Relaxed structures from a DFT study of Sn on Os's site at the I2 stacking fault on (0001) in Os (P63/mmc)

They can include metastable forms and reference structures, such as a clean host or a free molecule. Learned potentials proposed many of the starting structures, and made any amorphous part.

A guest at one site (Os143Sn), relaxed in r2SCAN:
144
Lattice="8.2144 -4.7426 0 0 9.4852 0 -1.3691 -0.7904 25.9871" pbc="T T T"
Os 6.846 -3.953 2.107
Os 2.737 -1.581 2.105
Os 5.476 -1.582 2.111
Os 1.368 0.79 2.123
Os 4.106 0.79 2.107
Os 6.844 0.79 2.112
Os 0 3.161 2.105
Os 2.737 3.161 2.107
Os 5.475 3.161 2.108
Os 1.368 5.534 2.111
Os 4.106 5.532 2.112
Os -0.001 7.905 2.107
Os 4.108 -2.372 4.267
Os 6.844 -2.371 4.275
Os -0.002 -0.001 4.266
Os 2.74 -0.001 4.268
Os 5.477 -0.001 4.266
Os 1.369 2.373 4.268
Os 4.107 2.371 4.276
Os 6.843 2.37 4.267
Os 0 4.744 4.267
Os 2.738 4.744 4.266
Os 5.474 4.741 4.267
Os 1.369 7.113 4.275
Os 6.842 -3.95 6.423
Os 2.739 -1.585 6.423
Os 5.484 -1.585 6.443
Os 1.369 0.791 6.433
Os 4.112 0.792 6.424
Os 6.847 0.791 6.433
Os -0.003 3.165 6.423
Os 2.742 3.165 6.424
Os 5.47 3.158 6.44
Os 1.369 5.542 6.443
Os 4.108 5.534 6.433
Os 0 7.9 6.423
Os -0.015 -0.009 8.534
Os 2.756 -0.008 8.535
Os 1.371 2.391 8.535
Os 4.109 -2.369 8.569
Os 6.862 -2.38 8.59
Os 5.478 0 8.568
Os 4.093 2.363 8.589
Os 6.846 2.374 8.568
Os 0.003 4.743 8.569
Os 2.739 4.744 8.568
Os 5.479 4.742 8.568
Os 1.37 7.133 8.59
Os 5.474 -1.583 10.738
Os 6.841 0.787 10.731
Os 5.474 3.16 10.738
Os 1.367 5.532 10.738
Os 4.102 5.531 10.731
Os 6.741 -3.972 10.757
Os 2.802 -1.661 10.757
Sn 1.368 0.79 10.818
Os 4.207 0.772 10.759
Os -0.037 3.257 10.757
Os 2.772 3.257 10.759
Os -0.069 7.823 10.757
Os 5.51 -3.144 13.008
Os 4.088 -0.779 12.988
Os 6.85 -0.82 13.005
Os 5.449 1.594 13.006
Os 1.37 3.93 12.988
Os 4.105 3.922 13.006
Os 6.868 3.965 12.99
Os 0.032 6.344 13.008
Os 2.715 6.342 13.005
Os 1.371 -0.859 13.067
Os -0.059 1.617 13.067
Os 2.802 1.618 13.066
Os 4.105 -2.373 15.171
Os 6.837 -2.367 15.17
Os -0.003 -0.002 15.173
Os 2.739 -0.002 15.173
Os 5.475 0 15.173
Os 1.368 2.373 15.173
Os 4.114 2.375 15.172
Os 6.845 2.369 15.171
Os -0.003 4.742 15.171
Os 2.738 4.742 15.173
Os 5.474 4.743 15.171
Os 1.369 7.104 15.17
Os 5.474 -3.163 17.312
Os 1.368 -0.79 17.316
Os 4.107 -0.791 17.304
Os 6.844 -0.788 17.311
Os 0 1.58 17.316
Os 2.737 1.58 17.317
Os 5.478 1.58 17.311
Os 1.369 3.952 17.304
Os 4.107 3.954 17.311
Os 6.846 3.953 17.303
Os -0.002 6.322 17.312
Os 2.739 6.321 17.311
Os 4.109 -2.371 19.479
Os 6.845 -2.371 19.472
Os -0.001 -0.001 19.479
Os 2.74 0 19.476
Os 5.476 0 19.48
Os 1.37 2.373 19.476
Os 4.109 2.372 19.472
Os 6.846 2.373 19.477
Os 0.001 4.743 19.479
Os 2.738 4.742 19.48
Os 5.478 4.742 19.477
Os 1.369 7.113 19.472
Os 5.477 -3.162 21.636
Os 1.37 -0.79 21.634
Os 4.108 -0.79 21.63
Os 6.846 -0.79 21.633
Os 0.001 1.581 21.634
Os 2.738 1.581 21.636
Os 5.477 1.581 21.633
Os 1.37 3.953 21.63
Os 4.107 3.953 21.633
Os 6.846 3.953 21.631
Os 0 6.324 21.636
Os 2.739 6.324 21.633
Os 4.107 -2.371 23.788
Os 6.845 -2.371 23.783
Os -0.001 0 23.791
Os 2.739 0 23.785
Os 5.475 0 23.789
Os 1.369 2.372 23.785
Os 4.107 2.371 23.783
Os 6.845 2.371 23.786
Os 0 4.743 23.788
Os 2.737 4.742 23.789
Os 5.476 4.742 23.786
Os 1.369 7.113 23.783
Os 5.476 -3.163 25.946
Os 1.369 -0.79 25.94
Os 4.107 -0.79 25.943
Os 6.845 -0.791 25.945
Os 0 1.58 25.94
Os 2.737 1.58 25.947
Os 5.476 1.581 25.944
Os 1.369 3.952 25.943
Os 4.107 3.952 25.944
Os 6.846 3.953 25.938
Os -0.001 6.324 25.946
Os 2.738 6.323 25.945

A guest at one site (Os143Sn), relaxed in r2SCAN:
144
Lattice="8.2144 -4.7426 0 0 9.4852 0 -1.3691 -0.7904 25.9871" pbc="T T T"
Os 6.843 -3.952 2.108
Os 2.736 -1.58 2.115
Os 5.475 -1.581 2.105
Os 1.371 0.791 2.107
Os 4.107 0.791 2.104
Os 6.845 0.79 2.103
Os 0 3.16 2.115
Os 2.739 3.161 2.104
Os 5.478 3.162 2.116
Os 1.368 5.532 2.105
Os 4.107 5.533 2.103
Os -0.001 7.902 2.108
Os 4.103 -2.37 4.271
Os 6.844 -2.362 4.254
Os -0.001 0 4.28
Os 2.747 -0.003 4.255
Os 5.476 0 4.264
Os 1.371 2.381 4.255
Os 4.11 2.373 4.269
Os 6.838 2.364 4.256
Os -0.001 4.738 4.271
Os 2.738 4.742 4.264
Os 5.466 4.74 4.256
Os 1.377 7.108 4.254
Os 6.825 -3.941 6.376
Os 2.732 -1.577 6.435
Os 5.474 -1.577 6.429
Os 1.391 0.803 6.376
Os 4.111 0.792 6.429
Os 6.844 0.787 6.429
Os 0 3.154 6.435
Os 2.741 3.165 6.429
Os 5.485 3.167 6.436
Os 1.371 5.529 6.429
Os 4.103 5.534 6.429
Os -0.001 7.882 6.376
Os 4.108 -2.37 8.578
Os 6.835 -2.326 8.583
Sn 0.001 0 8.645
Os 2.785 -0.013 8.585
Os 5.478 0.001 8.584
Os 6.813 2.339 8.585
Os 1.381 2.418 8.585
Os 4.109 2.372 8.577
Os 0.001 4.743 8.578
Os 2.739 4.743 8.584
Os 5.432 4.73 8.585
Os 1.403 7.082 8.583
Os 2.719 -1.578 10.741
Os -0.007 3.144 10.741
Os 5.482 3.165 10.741
Os 6.761 -3.906 10.845
Os 5.466 -1.6 10.752
Os 1.45 0.837 10.845
Os 4.094 0.809 10.753
Os 6.863 0.789 10.754
Os 2.747 3.141 10.753
Os 1.347 5.534 10.752
Os 4.115 5.549 10.754
Os -0.002 7.808 10.845
Os 5.474 -3.162 12.994
Os 1.354 -0.777 12.999
Os 4.13 -0.78 13.019
Os 6.834 -0.774 13.018
Os 0.004 1.561 12.999
Os 2.734 1.579 12.992
Os 5.479 1.562 13.017
Os 1.389 3.967 13.019
Os 4.092 3.963 13.017
Os 6.866 3.964 13.005
Os -0.002 6.322 12.994
Os 2.747 6.305 13.018
Os 4.099 -2.367 15.175
Os 6.841 -2.371 15.176
Os -0.001 0 15.174
Os 2.739 0 15.174
Os 5.475 -0.001 15.166
Os 1.369 2.372 15.174
Os 4.113 2.374 15.177
Os 6.845 2.369 15.174
Os -0.001 4.733 15.175
Os 2.737 4.742 15.166
Os 5.474 4.744 15.174
Os 1.367 7.11 15.176
Os 5.476 -3.161 17.305
Os 1.369 -0.792 17.308
Os 4.107 -0.79 17.316
Os 6.844 -0.792 17.314
Os -0.002 1.582 17.308
Os 2.738 1.581 17.303
Os 5.476 1.58 17.312
Os 1.369 3.951 17.316
Os 4.107 3.953 17.312
Os 6.844 3.951 17.311
Os 0 6.322 17.305
Os 2.736 6.323 17.314
Os 4.108 -2.371 19.474
Os 6.846 -2.372 19.478
Os -0.001 0 19.471
Os 2.738 0.002 19.473
Os 5.477 0 19.466
Os 1.37 2.37 19.473
Os 4.109 2.372 19.477
Os 6.846 2.373 19.474
Os 0 4.743 19.474
Os 2.739 4.743 19.466
Os 5.478 4.743 19.474
Os 1.369 7.115 19.478
Os 5.477 -3.161 21.629
Os 1.37 -0.79 21.631
Os 4.108 -0.79 21.633
Os 6.846 -0.79 21.632
Os 0.001 1.581 21.631
Os 2.739 1.581 21.628
Os 5.477 1.581 21.631
Os 1.37 3.953 21.633
Os 4.108 3.953 21.631
Os 6.846 3.953 21.64
Os 0.001 6.324 21.629
Os 2.738 6.324 21.632
Os 4.107 -2.371 23.784
Os 6.845 -2.371 23.787
Os 0.001 0 23.779
Os 2.738 0.001 23.783
Os 5.476 0 23.78
Os 1.37 2.371 23.783
Os 4.108 2.372 23.787
Os 6.846 2.371 23.781
Os 0.001 4.743 23.784
Os 2.738 4.743 23.78
Os 5.476 4.743 23.781
Os 1.369 7.114 23.787
Os 5.477 -3.162 25.935
Os 1.368 -0.791 25.935
Os 4.107 -0.79 25.942
Os 6.846 -0.791 25.94
Os -0.001 1.58 25.935
Os 2.739 1.582 25.938
Os 5.476 1.582 25.936
Os 1.369 3.952 25.942
Os 4.108 3.951 25.936
Os 0.001 6.324 25.935
Os 2.737 6.324 25.94
Os 6.846 3.952 25.951

A guest at one site (Os143Sn), relaxed in r2SCAN:
144
Lattice="8.2144 -4.7426 0 0 9.4852 0 -1.3691 -0.7904 25.9871" pbc="T T T"
Os 6.835 -3.948 2.096
Os 2.737 -1.592 2.095
Os 5.479 -1.583 2.107
Os 1.368 0.79 2.117
Os 4.117 0.795 2.095
Os 6.844 0.79 2.103
Os -0.01 3.167 2.095
Os 2.747 3.168 2.095
Os 5.473 3.16 2.106
Os 1.369 5.537 2.107
Os 4.107 5.532 2.103
Os -0.002 7.893 2.096
Os -0.03 -0.017 4.207
Os 2.767 -0.017 4.205
Os 1.369 2.405 4.205
Os 4.11 -2.37 4.262
Os 6.848 -2.373 4.271
Os 5.475 -0.004 4.263
Os 4.104 2.369 4.271
Os 6.841 2.373 4.262
Os 0.003 4.744 4.262
Os 2.734 4.744 4.263
Os 5.476 4.738 4.262
Os 1.369 7.118 4.271
Os 6.794 -3.942 6.444
Os 2.756 -1.632 6.445
Os 5.475 -1.58 6.445
Sn 1.37 0.791 6.424
Os 4.159 0.801 6.444
Os 6.846 0.791 6.446
Os -0.035 3.203 6.445
Os 2.773 3.202 6.444
Os 5.478 3.163 6.447
Os 1.369 5.532 6.445
Os 4.108 5.533 6.446
Os -0.017 7.854 6.444
Os 4.113 -2.372 8.598
Os 6.851 -2.373 8.589
Os -0.022 -0.013 8.649
Os 2.761 -0.011 8.65
Os 5.481 -0.003 8.598
Os 1.371 2.396 8.65
Os 4.105 2.37 8.589
Os 6.842 2.371 8.599
Os 0.002 4.748 8.598
Os 2.738 4.748 8.598
Os 5.474 4.74 8.599
Os 1.371 7.12 8.589
Os 5.469 -1.579 10.75
Os 1.363 0.787 10.73
Os 1.367 5.526 10.75
Os 6.832 -3.967 10.771
Os 2.751 -1.585 10.773
Os 4.118 0.774 10.77
Os 6.839 0.787 10.76
Os 0.003 3.175 10.773
Os 2.729 3.18 10.77
Os 5.477 3.162 10.754
Os 4.101 5.53 10.76
Os -0.02 7.9 10.771
Os 5.486 -3.158 13.012
Os 1.373 -0.805 13.016
Os 4.105 -0.787 13.008
Os 6.852 -0.794 13.01
Os -0.011 1.592 13.016
Os 2.756 1.591 13.018
Os 5.472 1.585 13.009
Os 1.371 3.949 13.008
Os 4.109 3.947 13.009
Os 6.852 3.956 13.009
Os 0.008 6.331 13.012
Os 2.738 6.331 13.01
Os 4.106 -2.373 15.172
Os 6.844 -2.371 15.17
Os 0.001 0 15.169
Os 2.736 0 15.167
Os 5.476 -0.001 15.173
Os 1.368 2.37 15.167
Os 4.107 2.371 15.17
Os 6.844 2.369 15.171
Os -0.002 4.743 15.172
Os 2.737 4.743 15.173
Os 5.474 4.742 15.171
Os 1.368 7.113 15.17
Os 5.476 -3.163 17.307
Os 1.368 -0.79 17.307
Os 4.106 -0.79 17.304
Os 6.844 -0.79 17.307
Os 0 1.58 17.307
Os 2.736 1.58 17.307
Os 5.476 1.58 17.305
Os 1.369 3.951 17.304
Os 4.106 3.953 17.305
Os 6.846 3.953 17.304
Os -0.001 6.324 17.307
Os 2.738 6.323 17.307
Os 4.109 -2.37 19.472
Os 6.846 -2.371 19.47
Os 0 0 19.478
Os 2.739 0 19.47
Os 5.476 0 19.472
Os 1.37 2.372 19.47
Os 4.108 2.372 19.469
Os 6.845 2.372 19.471
Os 0.001 4.743 19.472
Os 2.738 4.743 19.472
Os 5.477 4.742 19.471
Os 1.37 7.114 19.47
Os 5.476 -3.162 21.629
Os 1.369 -0.79 21.626
Os 4.108 -0.791 21.628
Os 6.846 -0.79 21.628
Os 0.001 1.581 21.626
Os 2.739 1.581 21.629
Os 5.477 1.582 21.627
Os 1.369 3.953 21.628
Os 4.108 3.952 21.627
Os 6.847 3.953 21.626
Os 0 6.324 21.629
Os 2.739 6.324 21.628
Os 4.108 -2.372 23.778
Os 6.845 -2.372 23.775
Os 0 0 23.79
Os 2.737 0.001 23.775
Os 5.476 0 23.78
Os 1.37 2.37 23.775
Os 4.107 2.371 23.777
Os 6.846 2.372 23.776
Os 0 4.743 23.778
Os 2.738 4.743 23.78
Os 5.477 4.743 23.776
Os 1.368 7.114 23.775
Os 5.476 -3.162 25.942
Os 1.371 -0.792 25.938
Os 4.107 -0.791 25.936
Os 6.845 -0.789 25.936
Os 0 1.583 25.938
Os 2.737 1.58 25.942
Os 5.475 1.581 25.936
Os 1.368 3.953 25.936
Os 4.106 3.951 25.936
Os 6.843 3.951 25.937
Os 0 6.324 25.942
Os 2.739 6.323 25.936

A guest at one site (Os143Sn), relaxed in r2SCAN:
144
Lattice="8.2144 -4.7426 0 0 9.4852 0 -1.3691 -0.7904 25.9871" pbc="T T T"
Os 6.793 -3.941 2.116
Os 2.754 -1.632 2.116
Os 5.473 -1.579 2.115
Sn 1.369 0.79 2.121
Os 4.158 0.801 2.116
Os 6.845 0.79 2.116
Os -0.036 3.201 2.116
Os 2.773 3.201 2.116
Os 5.479 3.163 2.115
Os 1.369 5.529 2.115
Os 4.106 5.533 2.116
Os -0.017 7.853 2.116
Os 4.11 -2.37 4.289
Os 6.85 -2.374 4.278
Os -0.029 -0.017 4.348
Os 2.766 -0.016 4.348
Os 5.476 -0.003 4.29
Os 1.369 2.403 4.348
Os 4.103 2.369 4.278
Os 6.842 2.373 4.29
Os 0.002 4.744 4.289
Os 2.735 4.744 4.29
Os 5.476 4.739 4.29
Os 1.369 7.119 4.278
Os 1.369 0.79 6.443
Os 6.837 -3.947 6.465
Os 2.739 -1.591 6.467
Os 5.481 -1.584 6.45
Os 4.117 0.796 6.465
Os 6.846 0.791 6.457
Os -0.009 3.167 6.467
Os 2.748 3.167 6.465
Os 5.472 3.159 6.452
Os 1.369 5.539 6.45
Os 4.108 5.534 6.457
Os 0.001 7.894 6.465
Os 4.11 -2.371 8.595
Os 6.846 -2.371 8.591
Os -0.001 0 8.593
Os 2.741 0 8.595
Os 5.478 0 8.596
Os 1.37 2.373 8.595
Os 4.108 2.372 8.591
Os 6.846 2.371 8.596
Os 0.001 4.745 8.595
Os 2.739 4.744 8.596
Os 5.477 4.743 8.596
Os 1.37 7.114 8.591
Os 1.363 0.787 10.737
Os 6.845 -3.961 10.76
Os 2.74 -1.58 10.761
Os 5.47 -1.578 10.754
Os 4.106 0.782 10.76
Os 6.839 0.787 10.751
Os 0.002 3.163 10.761
Os 2.73 3.165 10.76
Os 5.477 3.162 10.757
Os 1.368 5.526 10.754
Os 4.101 5.53 10.751
Os -0.008 7.908 10.76
Os 5.486 -3.159 13.006
Os 1.377 -0.797 13.004
Os 4.107 -0.79 12.998
Os 6.852 -0.796 13.003
Os -0.002 1.591 13.004
Os 2.745 1.585 13.007
Os 5.474 1.588 13.002
Os 4.112 3.947 13.002
Os 1.37 3.952 12.998
Os 6.846 3.952 12.998
Os 0.007 6.33 13.006
Os 2.737 6.332 13.003
Os 4.107 -2.373 15.161
Os 6.845 -2.372 15.161
Os -0.001 -0.001 15.166
Os 2.737 0 15.161
Os 5.475 -0.001 15.162
Os 1.369 2.37 15.161
Os 4.106 2.37 15.161
Os 6.845 2.37 15.161
Os -0.001 4.743 15.161
Os 2.737 4.742 15.162
Os 5.475 4.743 15.161
Os 1.368 7.114 15.161
Os 5.475 -3.163 17.301
Os 1.368 -0.79 17.296
Os 4.107 -0.791 17.297
Os 6.844 -0.79 17.299
Os 0 1.58 17.296
Os 2.737 1.58 17.301
Os 5.476 1.58 17.298
Os 1.368 3.952 17.297
Os 4.106 3.953 17.298
Os 6.846 3.952 17.295
Os -0.001 6.323 17.301
Os 2.738 6.322 17.299
Os 4.108 -2.372 19.462
Os 6.846 -2.372 19.458
Os 0 0 19.478
Os 2.737 0.001 19.459
Os 5.477 0 19.466
Os 1.37 2.37 19.459
Os 4.107 2.371 19.46
Os 6.847 2.373 19.459
Os 0 4.744 19.462
Os 2.739 4.743 19.466
Os 5.478 4.743 19.459
Os 1.368 7.115 19.458
Os 5.477 -3.161 21.628
Os 1.372 -0.791 21.622
Os 4.109 -0.79 21.619
Os 6.846 -0.789 21.62
Os 0.001 1.583 21.622
Os 2.739 1.581 21.629
Os 5.476 1.581 21.619
Os 1.37 3.953 21.619
Os 4.107 3.952 21.619
Os 6.845 3.952 21.622
Os 0.001 6.324 21.628
Os 2.739 6.323 21.62
Os 4.111 -2.373 23.78
Os 6.836 -2.366 23.765
Os 0 0 23.787
Os 2.748 0.005 23.765
Os 5.476 0 23.776
Os 1.378 2.377 23.765
Os 4.104 2.369 23.778
Os 6.845 2.361 23.766
Os 0 4.747 23.78
Os 2.738 4.743 23.776
Os 5.467 4.747 23.766
Os 1.369 7.104 23.765
Os 2.741 -3.161 25.933
Os 5.481 -3.164 25.943
Os 1.396 -0.805 25.877
Os 4.108 -0.793 25.933
Os 0.001 1.611 25.877
Os 2.733 1.578 25.944
Os 5.473 1.582 25.933
Os 4.106 3.949 25.933
Os 6.819 3.937 25.877
Os -1.367 3.954 25.933
Os 1.367 3.954 25.933
Os 0 6.329 25.943

A guest at one site (Os143Sn), relaxed in r2SCAN:
144
Lattice="8.2144 -4.7426 0 0 9.4852 0 -1.3691 -0.7904 25.9871" pbc="T T T"
Os 2.733 -1.579 2.118
Os 5.472 -1.583 2.129
Os 4.106 0.795 2.13
Os 6.847 0.788 2.13
Os -0.001 3.156 2.118
Os 2.741 3.159 2.13
Os 5.479 3.163 2.118
Os 1.365 5.531 2.129
Os 4.106 5.536 2.13
Os 6.816 -3.937 2.186
Os 1.396 0.806 2.185
Os -0.002 7.872 2.186
Os 4.102 -2.37 4.283
Os 6.844 -2.361 4.299
Os -0.001 -0.001 4.272
Os 2.747 -0.005 4.297
Os 5.475 -0.001 4.286
Os 1.37 2.381 4.297
Os 4.11 2.373 4.285
Os 6.835 2.364 4.298
Os -0.001 4.737 4.283
Os 2.737 4.742 4.286
Os 5.465 4.738 4.298
Os 1.377 7.108 4.299
Os 2.739 -1.581 6.448
Os 0.001 3.162 6.448
Os 5.477 3.162 6.448
Os 6.844 -3.951 6.454
Os 5.476 -1.579 6.455
Os 1.371 0.791 6.455
Os 4.109 0.79 6.455
Os 6.845 0.79 6.457
Os 2.739 3.163 6.455
Os 1.37 5.532 6.455
Os 4.107 5.533 6.457
Os 0 7.903 6.454
Os 4.107 -2.37 8.593
Os 6.846 -2.371 8.596
Os 0.001 0.001 8.581
Os 2.739 0 8.595
Os 5.477 0 8.591
Os 1.369 2.372 8.595
Os 4.109 2.372 8.594
Os 6.845 2.373 8.596
Os 0.001 4.742 8.593
Os 2.739 4.743 8.591
Os 5.478 4.742 8.596
Os 1.37 7.115 8.596
Os 2.731 -1.584 10.746
Os 5.475 -1.585 10.749
Os 4.103 0.792 10.749
Os -0.006 3.157 10.746
Os 2.737 3.157 10.749
Os 5.469 3.157 10.747
Os 1.365 5.534 10.749
Os 6.838 -3.949 10.752
Os 1.368 0.79 10.755
Os 6.844 0.791 10.751
Os 4.107 5.532 10.751
Os 0 7.896 10.752
Os 5.477 -3.161 12.998
Os 1.371 -0.784 12.999
Os 4.113 -0.786 13.002
Os 6.847 -0.783 13.002
Os 0.006 1.579 12.999
Os 2.737 1.58 12.997
Os 5.482 1.579 13
Os 1.376 3.955 13.002
Os 4.109 3.958 13
Os 6.852 3.956 13.012
Os 0.001 6.324 12.998
Os 2.745 6.321 13.002
Os 4.106 -2.371 15.159
Os 6.845 -2.371 15.159
Os -0.001 -0.001 15.156
Os 2.738 0 15.158
Os 5.475 -0.001 15.158
Os 1.369 2.371 15.158
Os 4.107 2.371 15.16
Os 6.845 2.371 15.156
Os -0.001 4.741 15.159
Os 2.737 4.742 15.158
Os 5.476 4.742 15.156
Os 1.369 7.113 15.159
Os 5.477 -3.162 17.29
Os 1.368 -0.791 17.29
Os 4.107 -0.791 17.296
Os 6.845 -0.792 17.294
Os -0.001 1.58 17.29
Os 2.739 1.581 17.293
Os 5.476 1.582 17.291
Os 1.369 3.952 17.296
Os 4.108 3.951 17.291
Os 6.846 3.952 17.307
Os 0 6.324 17.29
Os 2.737 6.324 17.294
Os 4.107 -2.371 19.46
Os 6.846 -2.372 19.468
Os 0.003 0.002 19.461
Os 2.74 0.002 19.46
Os 5.477 0 19.459
Os 1.371 2.372 19.46
Os 4.11 2.373 19.468
Os 6.846 2.369 19.461
Os 0.001 4.742 19.46
Os 2.739 4.743 19.459
Os 5.475 4.745 19.461
Os 1.369 7.115 19.468
Os 5.477 -3.151 21.61
Os 1.379 -0.794 21.61
Os 4.108 -0.79 21.618
Os 6.846 -0.794 21.624
Os 0.002 1.592 21.61
Os 2.742 1.583 21.624
Os 5.469 1.575 21.61
Os 4.098 3.948 21.61
Os 1.37 3.953 21.618
Os 6.846 3.953 21.631
Os 0.01 6.319 21.61
Os 2.735 6.326 21.624
Os 0.026 0.015 23.718
Os 6.845 2.343 23.718
Os 5.451 4.756 23.718
Os 4.104 -2.371 23.772
Os 6.845 -2.377 23.783
Os 2.74 0.003 23.772
Os 5.478 -0.003 23.772
Os 1.372 2.372 23.772
Os 4.112 2.374 23.782
Os -0.001 4.74 23.772
Os 2.736 4.745 23.772
Os 1.364 7.116 23.783
Os 5.459 -3.11 25.946
Os 1.422 -0.802 25.946
Os 4.107 -0.791 25.948
Os 6.845 -0.788 25.947
Os 5.44 1.54 25.947
Os 0.017 1.632 25.946
Os 2.735 1.579 25.947
Os 4.054 3.941 25.947
Os 1.369 3.952 25.948
Sn 6.845 3.952 25.95
Os 0.036 6.283 25.946
Os 2.74 6.322 25.947
